Relaxed structures: amorphous C92H8 at 2.359 g/cm³

A learned potential made each cell by melting and quenching, and DFT then relaxed it at 0 K.

A cell of the glass, at a fixed density (C95H8), relaxed in r2SCAN+rVV10:
103
Lattice="9.3174 0 0 0 9.3174 0 0 0 9.3174" pbc="T T T"
C 1.915 6.738 0.073
C 9.238 1.608 0.514
C 7.111 8.814 0.631
H 1.962 8.78 0.672
C 1.063 3.924 0.761
C 6.055 6.081 0.814
C 0.757 6.445 0.889
C 9.108 7.553 1.015
C 5.802 4.714 1.101
C 5.738 8.557 1.133
C 4.875 1.633 1.163
H 6.445 2.66 1.161
C 0.385 5.101 1.246
C 8.165 0.521 1.26
C 0.648 2.484 1.278
C 6.801 3.668 1.271
C 5.339 7.147 1.395
C 4.777 0.25 1.67
C 4.623 4.281 1.768
C 9.178 8.749 1.761
C 4.335 2.827 1.883
C 7.832 3.733 2.117
C 8.631 4.935 2.248
C 4.259 6.771 2.288
C 7.565 1.242 2.476
C 3.922 5.34 2.478
C 3.709 9.234 2.583
C 0.434 2.306 2.736
C 3.282 2.461 2.733
C 8.223 2.533 2.907
C 3.434 7.778 2.893
C 0.545 9.021 2.939
H 6.603 8.782 2.987
C 3.014 1.072 3.089
H 9.029 6.689 3.243
C 6.751 0.493 3.278
C 2.49 3.554 3.334
C 8.419 5.805 3.252
C 2.887 4.931 3.401
C 0.622 1.023 3.646
C 1.129 3.269 3.608
C 2.329 7.291 3.697
C 1.149 8.066 3.895
C 2.032 0.998 4.188
C 2.159 5.928 4.173
C 7.439 5.78 4.315
C 8.313 2.725 4.442
C 0.274 3.575 4.623
C 6.433 0.648 4.724
C 8.857 1.299 4.834
H 4.043 2.947 4.845
C 7.853 0.227 4.86
C 6.693 4.738 4.862
C 7.218 7.139 4.856
C 8.213 8.204 4.892
C 0.336 7.843 4.988
C 7.083 3.257 5.181
C 4.546 2.108 5.296
C 1.232 5.699 5.339
C 6.029 2.031 5.389
C 2.385 1.079 5.506
C 6 7.459 5.458
C 5.744 8.884 5.598
C 0.467 4.484 5.654
C 3.819 1.09 5.811
H 4.866 4.446 5.849
C 5.735 5.105 5.946
C 0.647 6.856 5.96
C 5.222 6.473 6.083
C 0.044 1.303 6.229
C 4.516 9.204 6.39
C 1.418 1.2 6.538
C 7.521 3.573 6.685
C 8.774 4.457 6.661
C 6.236 1.595 6.828
C 5.919 0.17 6.954
C 4.222 6.713 7.099
C 9.166 6.819 7.204
C 6.449 4.53 7.29
C 3.922 8.111 7.281
C 8.651 1.535 7.423
C 7.386 2.236 7.423
C 8.528 5.574 7.404
H 6.258 8.908 7.799
C 1.556 1.468 7.913
C 5.396 3.703 7.906
C 3.667 5.577 7.929
H 9.119 8.854 7.874
C 4.09 4.136 8.004
C 8.741 7.86 8.021
C 5.827 2.33 8.103
C 7.278 5.517 8.095
C 3.344 8.707 8.43
C 0.252 1.583 8.459
C 2.833 1.847 8.515
C 3.036 3.315 8.592
C 3.765 0.856 8.656
C 2.533 5.602 8.789
C 5.106 1.481 9.073
C 2.105 4.215 9.147
C 7.072 6.353 9.159
C 7.925 7.613 9.3
C 2.402 8.09 9.275

A cell of the glass, at a fixed density (C95H8), relaxed in r2SCAN+rVV10:
103
Lattice="9.3174 0 0 0 9.3174 0 0 0 9.3174" pbc="T T T"
C 8.102 0.194 0.239
C 5.697 1.959 0.519
C 4.746 8.71 0.605
C 2.188 4.15 0.666
C 2.523 7.775 0.722
C 5.895 3.389 0.798
C 4.548 4.025 0.81
C 1.433 5.313 0.895
C 6.981 6.673 0.946
C 4.086 7.4 0.86
C 2.482 1.139 0.985
C 3.38 3.469 1.219
C 7.051 4.033 1.152
H 8.733 2.559 1.335
C 1.541 6.692 1.285
H 6.48 7.489 1.433
C 2.109 9.083 1.458
C 8.308 3.497 1.641
C 8.72 0.245 1.691
C 5.746 1.235 1.681
C 7.019 5.434 1.675
C 5.148 0.003 1.784
C 3.13 2.083 1.806
C 0.64 8.769 1.841
C 0.445 7.308 1.883
C 4.407 7.164 2.419
C 8.827 4.271 2.634
C 8.095 5.563 2.8
C 5.12 8.394 2.846
C 8.426 0.877 2.898
C 8.881 6.838 2.935
C 1.714 8.991 2.874
C 6.064 1.809 2.965
C 6.582 5.436 3.087
H 0.404 4.03 3.201
C 3.56 1.911 3.282
C 3.221 7.039 3.302
H 6.364 4.433 3.44
C 7.314 1.587 3.487
C 5.507 6.376 3.525
C 2.085 7.759 3.568
C 1.494 0.821 3.753
C 4.931 2.115 3.767
C 5.78 7.856 3.922
C 0.162 1.036 3.975
C 2.636 1.563 4.256
C 9.12 7.299 4.342
C 3.378 6.121 4.353
C 4.629 5.673 4.478
C 1.249 7.043 4.474
C 7.639 2.033 4.831
C 8.966 1.621 5.145
C 5.209 2.26 5.139
H 5.003 5.01 5.238
C 2.203 6.13 5.27
C 5.932 8.259 5.304
H 3.011 4.161 5.384
C 6.582 2.643 5.512
C 8.377 7.49 5.52
C 2.08 4.662 5.633
C 2.881 1.614 5.78
C 7.185 8.092 6.045
C 2.576 0.162 6.117
C 3.383 8.374 6.097
C 4.293 1.984 6.164
C 1.225 3.841 6.234
C 4.873 8.442 6.159
C 2.59 7.122 6.429
C 0.427 1.47 6.471
C 6.49 3.643 6.5
C 8.914 6.558 6.527
H 0.584 8.619 6.524
C 1.683 2.424 6.621
C 6.95 5.02 6.596
C 8.317 5.294 6.59
C 1.219 0.142 6.752
H 8.602 3.291 6.97
C 9.26 4.161 6.985
C 5.863 5.751 7.313
C 5.439 3.471 7.41
C 6.97 8.418 7.423
C 4.833 2.176 7.506
C 8.818 1.563 7.59
C 0.476 6.752 7.628
C 1.843 7.112 7.59
C 5.436 8.376 7.569
C 5.146 4.697 7.951
C 5.35 6.909 7.96
C 2.024 2.4 8.121
C 1.787 0.043 8.198
C 0.542 4.273 8.355
C 5.132 1.382 8.639
C 2.113 8.101 8.629
C 8.363 1.296 8.688
C 4.961 9.275 8.684
C 1.659 3.565 8.801
C 8.983 6.427 8.799
C 7.696 8.438 8.776
C 2.158 1.249 8.872
C 4.558 5.103 9.148
C 4.628 6.479 9.165
C 0.319 5.256 9.286
C 7.854 7.072 9.277

A cell of the glass, at a fixed density (C100H10), relaxed in r2SCAN+rVV10:
110
Lattice="9.4822 0 0 0 9.4822 0 0 0 9.4822" pbc="T T T"
C 3.015 7.936 0.031
H 4.33 3.172 0.148
C 7.081 2.879 0.159
C 6.943 4.35 0.215
C 0.751 9.061 0.257
H 9.359 2.174 0.42
C 1.742 8.018 0.601
H 0.436 5.064 0.693
C 3.951 7.024 0.668
H 4.906 7.497 0.85
C 7.315 9.039 0.895
C 2.593 4.89 1.077
C 7.36 6.569 1.084
H 0.063 9.224 1.08
C 1.246 5.509 1.275
C 7.272 2.174 1.42
C 7.383 5.1 1.41
C 3.722 5.866 1.367
C 1.25 6.98 1.431
C 7.509 0.789 1.646
C 7.586 7.853 1.663
C 2.754 3.624 1.832
C 1.759 2.824 2.348
H 0.699 3.023 2.291
C 4.035 3.136 2.318
H 5.612 5.932 2.286
C 4.626 5.536 2.523
C 0.802 6.311 2.483
H 5.467 0.54 2.569
C 7.281 2.95 2.63
C 7.373 4.387 2.596
H 5.419 7.883 2.743
C 3.765 1.793 2.815
C 4.802 4.105 2.934
C 7.672 0.297 2.954
C 4.476 0.643 2.977
C 2.358 1.733 3.032
C 7.792 8.382 2.966
C 4.538 7.789 3.365
C 9.388 5.97 3.507
C 4.106 6.481 3.59
C 3.872 8.982 3.576
C 7.113 2.35 3.907
C 8.085 6.367 3.894
C 1.856 0.811 3.969
C 7.583 5.001 3.975
C 7.254 0.951 4.095
C 9.133 4.706 4.124
C 7.537 7.626 4.093
C 2.62 9.087 4.271
C 5.28 3.958 4.367
C 3.261 6.06 4.605
C 0.407 3.801 4.796
C 2.935 4.67 4.811
C 0.825 1.215 4.85
C 6.416 3.137 4.936
C 4.001 3.74 5.029
C 6.469 4.683 4.956
C 6.747 0.147 5.2
C 0.009 2.424 5.186
C 1.747 4.01 5.204
C 6.733 8.137 5.172
C 2.305 8.172 5.36
C 3.545 2.573 5.665
C 2.9 6.902 5.713
C 0.567 0.283 5.848
C 2.233 2.922 6.011
C 6.163 7.246 6.104
C 6.099 0.902 6.165
C 6.489 5.618 6.24
C 1.254 8.61 6.201
C 8.697 2.054 6.269
C 6.326 2.46 6.264
C 8.995 0.735 6.606
H 8.205 7.505 6.594
C 7.891 5.427 6.749
C 4.898 0.542 6.829
C 4.126 1.789 6.893
C 8.638 6.565 6.873
C 5.177 2.836 7.099
C 7.7 2.797 7.094
C 3.217 6.261 7.128
C 8.361 4.201 7.245
C 1.946 2.569 7.318
C 0.433 6.587 7.366
C 5.427 7.653 7.406
C 0.894 8.003 7.411
C 4.607 6.398 7.528
C 4.513 8.879 7.54
C 5.593 5.244 7.572
C 2.952 1.709 7.744
C 4.896 3.952 7.732
C 0.998 5.38 7.737
C 8.612 0.17 7.794
C 0.192 4.196 7.783
C 2.428 5.471 7.971
C 0.877 2.927 8.155
C 7.422 0.708 8.399
C 0.1 8.791 8.357
C 7.34 2.13 8.457
C 3.445 8.939 8.531
C 2.65 0.67 8.586
C 6.409 7.786 8.577
C 6.461 5.324 8.804
C 4.012 3.87 8.86
C 2.981 4.687 9.077
C 6.828 9.035 9.102
C 0.688 2.043 9.204
C 1.419 0.825 9.266
C 6.758 6.628 9.287

A cell of the glass, at a fixed density (C97H8), relaxed in r2SCAN+rVV10:
105
Lattice="9.3819 0 0 0 9.3819 0 0 0 9.3819" pbc="T T T"
C 5.232 3.108 0.228
C 0.244 7.858 0.278
C 4.035 5.262 0.44
C 0.411 1.395 0.662
C 7.574 3.602 0.734
C 1.51 7.848 0.811
H 4.615 2.58 0.933
C 8.915 6.805 0.888
C 2.269 9.135 0.872
H 9.273 2.275 0.983
C 0.522 5.67 1.041
C 1.973 6.385 1.101
C 4.833 8.879 1.062
C 1.455 0.985 1.375
C 7.304 8.685 1.381
C 7.895 7.281 1.736
C 3.512 9.034 1.766
C 4.051 5.192 1.879
C 5.92 8.922 1.873
H 7.979 9.376 1.906
C 7.413 4.01 2.04
C 2.157 1.806 2.309
C 0.363 4.985 2.414
C 2.703 5.767 2.457
C 4.831 4.182 2.641
C 3.309 0.949 2.673
C 2.423 3.2 2.675
C 8.732 3.909 2.701
C 6.195 3.725 2.787
C 4.318 1.889 3.003
C 3.844 3.195 2.964
C 1.735 4.605 3.014
C 7.928 6.828 3.074
C 3.417 8.131 3.115
C 5.545 1.464 3.309
C 5.755 9.365 3.322
C 6.534 2.429 3.374
C 9.037 5.955 3.387
C 8.935 2.794 3.517
C 2.965 6.797 3.547
C 7.817 1.941 3.677
C 3.183 0.062 3.882
C 4.496 8.763 3.993
C 7.02 9.023 4.002
C 7.991 0.578 4.141
C 0.696 2.372 4.317
C 7.254 7.577 4.277
C 9.292 0.118 4.626
C 0.98 1.004 4.556
H 4.49 4.542 4.677
C 1.285 4.704 4.708
C 9.345 5.518 4.659
C 2.363 0.621 4.926
C 2.9 6.576 4.997
C 1.296 3.299 5.152
C 0.024 8.333 5.328
C 6.049 7.271 5.362
C 4.774 8.216 5.367
C 8.217 7.503 5.504
C 4.942 4.759 5.623
C 2.07 5.6 5.644
C 8.466 6.037 5.654
C 5.861 5.867 5.846
H 0.975 8.047 5.764
H 7.417 4.213 5.934
C 3.591 7.46 5.901
C 2.965 1.173 5.989
C 7.379 5.273 6.142
C 5.169 0.016 6.255
C 4.417 1.189 6.265
C 7.049 7.835 6.445
C 1.28 2.803 6.521
C 5.117 2.403 6.645
C 4.975 3.895 6.664
C 1.947 1.669 6.954
C 6.402 2.244 7.044
C 6.462 9.146 7.005
C 1.923 5.531 7.092
C 6.405 5.724 7.24
C 0.321 3.609 7.256
C 3.417 7.445 7.289
C 7.145 1.071 7.385
C 5.844 4.465 7.825
C 0.886 4.744 7.829
C 6.914 7.046 7.75
H 8.927 8.402 7.802
C 6.884 3.302 7.913
C 2.729 6.356 7.908
C 8.517 3.12 8
C 1.642 0.771 8.051
C 8.438 1.6 8.106
H 7.855 6.826 8.256
C 3.757 8.567 8.26
C 6.28 8.346 8.421
C 0.206 0.822 8.692
C 2.584 9.342 8.731
C 8.915 8.833 8.814
C 7.231 1.236 8.938
C 4.912 8.532 9.047
C 4.984 4.347 9.105
C 0.303 4.812 9.197
C 6.63 2.675 9.304
C 8.677 3.866 9.27
C 7.403 9.084 9.297
C 2.927 5.994 9.351
